Relaxed structures: Ti2Cr2GaS8

One point defect at a time was put into Ti2Cr2GaS8: Ti vacancy; Ga-on-Cr antisite. The perfect cell has 26 atoms. Its lattice was held, and the atoms relaxed.

A neutral Ti vacancy in Ti2Cr2GaS8 (Imm2), 26-atom cell, spin-polarized, relaxed in r2SCAN:
25
Lattice="-7.0219 0 0 0 -7.0879 0 0 0 9.8569" pbc="T T T"
Ti -5.129 -3.544 1.004
Ti -1.927 -3.544 0.98
S -3.525 -5.247 1.176
S -3.525 -1.841 1.176
S -0.013 -5.198 1.298
S -0.013 -1.89 1.298
S -5.354 -3.544 3.644
S -1.583 -3.544 3.568
S -5.457 0 3.599
S -1.655 0 3.601
Cr -6.963 -5.422 3.794
Cr -6.963 -1.666 3.794
Ga -3.403 -3.544 5.031
Ti -1.603 0 5.891
S -0.042 -5.408 6.04
S -0.042 -1.68 6.04
S -3.532 -5.449 6.217
S -3.532 -1.639 6.217
S -5.123 0 8.54
S -1.877 0 8.533
Cr -3.528 -5.273 8.618
S -5.203 -3.544 8.571
S -1.836 -3.544 8.556
Cr -3.528 -1.815 8.618
Ga -6.961 0 9.823

A neutral Ti vacancy in Ti2Cr2GaS8 (Imm2), 26-atom cell, spin-polarized, relaxed in PBEsol:
25
Lattice="-6.8897 0 0 0 -6.9441 0 0 0 9.6361" pbc="T T T"
Ti -5.031 -3.472 0.944
Ti -1.906 -3.472 0.909
S -3.467 -5.191 1.168
S -3.467 -1.753 1.168
S -0.025 -5.077 1.303
S -0.025 -1.867 1.303
S -1.528 -3.472 3.461
S -5.353 0 3.496
S -1.631 0 3.491
S -5.283 -3.472 3.554
Cr -6.833 -5.327 3.759
Cr -6.833 -1.617 3.759
Ga -3.339 -3.472 4.913
Ti -1.544 0 5.77
S -0.012 -5.229 5.932
S -0.012 -1.715 5.932
S -3.482 -5.373 6.096
S -3.482 -1.571 6.096
S -5.116 -3.472 8.296
S -1.794 -3.472 8.272
S -5.002 0 8.321
S -1.86 0 8.335
Cr -3.46 -5.146 8.452
Cr -3.46 -1.798 8.452
Ga -6.825 0 9.629

A neutral Ga-on-Cr antisite in Ti2Cr2GaS8 (Imm2), 26-atom cell, spin-polarized, relaxed in r2SCAN:
26
Lattice="-7.0219 0 0 0 -7.0879 0 0 0 9.8569" pbc="T T T"
Ga 0 -7.065 0.02
Ti -5.036 -3.525 0.982
Ti -1.986 -3.525 0.982
S -3.511 -5.304 1.164
S 0 -5.137 1.232
S -3.511 -1.753 1.173
S 0 -1.892 1.273
S -5.383 -3.532 3.585
S -1.639 -3.532 3.585
S -5.335 -0.036 3.629
S -1.687 -0.036 3.629
Ga 0 -5.422 3.744
Cr 0 -1.714 3.716
Ga -3.511 -3.536 4.943
Ti -5.49 -0.017 5.947
Ti -1.532 -0.017 5.947
S 0 -1.792 6.103
S -3.511 -5.457 6.194
S 0 -5.337 6.188
S -3.511 -1.637 6.22
S -5.163 -3.537 8.535
S -1.858 -3.537 8.535
S -5.14 -0.001 8.527
S -1.882 -0.001 8.527
Cr -3.511 -5.253 8.636
Cr -3.511 -1.827 8.649

A neutral Ga-on-Cr antisite in Ti2Cr2GaS8 (Imm2), 26-atom cell, spin-polarized, relaxed in PBEsol:
26
Lattice="-6.8897 0 0 0 -6.9441 0 0 0 9.6361" pbc="T T T"
Ti -4.983 -3.424 0.909
Ti -1.907 -3.424 0.909
S -3.445 -5.171 1.178
S 0 -5.005 1.177
S -3.445 -1.683 1.177
S 0 -1.817 1.303
S -5.313 -3.4 3.473
S -1.576 -3.4 3.473
S -5.197 -0.03 3.515
S -1.692 -0.03 3.515
Ga 0 -5.278 3.682
Cr 0 -1.608 3.721
Ga -3.445 -3.506 4.784
Ti -5.341 -0.08 5.812
Ti -1.549 -0.08 5.812
S 0 -1.827 6.024
S -3.445 -5.376 6.089
S 0 -5.282 6.09
S -3.445 -1.665 6.121
S -5.097 -3.467 8.262
S -1.793 -3.467 8.262
S -4.988 -0.01 8.338
S -1.901 -0.01 8.338
Cr -3.445 -5.111 8.493
Cr -3.445 -1.845 8.512
Ga 0 -6.916 9.609
